Relaxed crystal structures

BaIr2Si2 (P21/c), relaxed in r2SCAN+rVV10:
{"group": "P2_1/c", "cell": {"a": 7.905, "b": 6.695, "c": 7.703, "beta": 91.85}, "sites": [["Ba", "4e", 0.2343, 0.1174, 0.497], ["Ir", "4e", 0.1382, 0.6672, 0.6706], ["Ir", "4e", 0.3783, 0.6044, 0.3864], ["Si", "4e", 0.0731, 0.58, 0.3716], ["Si", "4e", 0.4375, 0.649, 0.6871]]}

BaNi2Si2 (Cmcm), relaxed in r2SCAN+rVV10:
{"group": "Cmcm", "cell": {"a": 6.423, "b": 5.315, "c": 11.384}, "sites": [["Ba", "4c", 0, 0.7973, 0.25], ["Ni", "8e", 0.204, 0, 0], ["Si", "8f", 0, 0.3115, 0.0663]]}

BaNi2Ge2 (Cmcm), relaxed in r2SCAN+rVV10:
{"group": "Cmcm", "cell": {"a": 6.496, "b": 5.505, "c": 11.274}, "sites": [["Ba", "4c", 0, 0.7916, 0.25], ["Ni", "8e", 0.2033, 0, 0], ["Ge", "8f", 0, 0.3061, 0.0756]]}

BaNi2Ge2 (Pnma), relaxed in r2SCAN+rVV10:
{"group": "Pnma", "cell": {"a": 8.273, "b": 11.462, "c": 4.248}, "sites": [["Ba", "4c", 0.3586, 0.25, 0.2442], ["Ni", "8d", 0.1452, 0.0017, 0.346], ["Ge", "8d", 0.0987, 0.0788, 0.8365]]}

BaNi2Ga2 (Cmcm), relaxed in r2SCAN+rVV10:
{"group": "Cmcm", "cell": {"a": 6.586, "b": 5.688, "c": 10.945}, "sites": [["Ba", "4c", 0, 0.8001, 0.25], ["Ni", "8e", 0.2082, 0, 0], ["Ga", "8f", 0, 0.3023, 0.0734]]}

BaOs2Ge2 (I4/mmm), relaxed in r2SCAN+rVV10:
{"group": "I4/mmm", "cell": {"a": 4.31, "c": 11.064}, "sites": [["Ba", "2a", 0, 0, 0], ["Os", "4d", 0, 0.5, 0.25], ["Ge", "4e", 0, 0, 0.3548]]}

BaNi2Ge2 (C2/m), relaxed in r2SCAN+rVV10:
{"group": "C2/m", "cell": {"a": 5.532, "b": 6.486, "c": 6.063, "beta": 112.06}, "sites": [["Ba", "2c", 0, 0, 0.5], ["Ni", "4g", 0, 0.2033, 0], ["Ge", "4i", 0.368, 0, 0.1511]]}
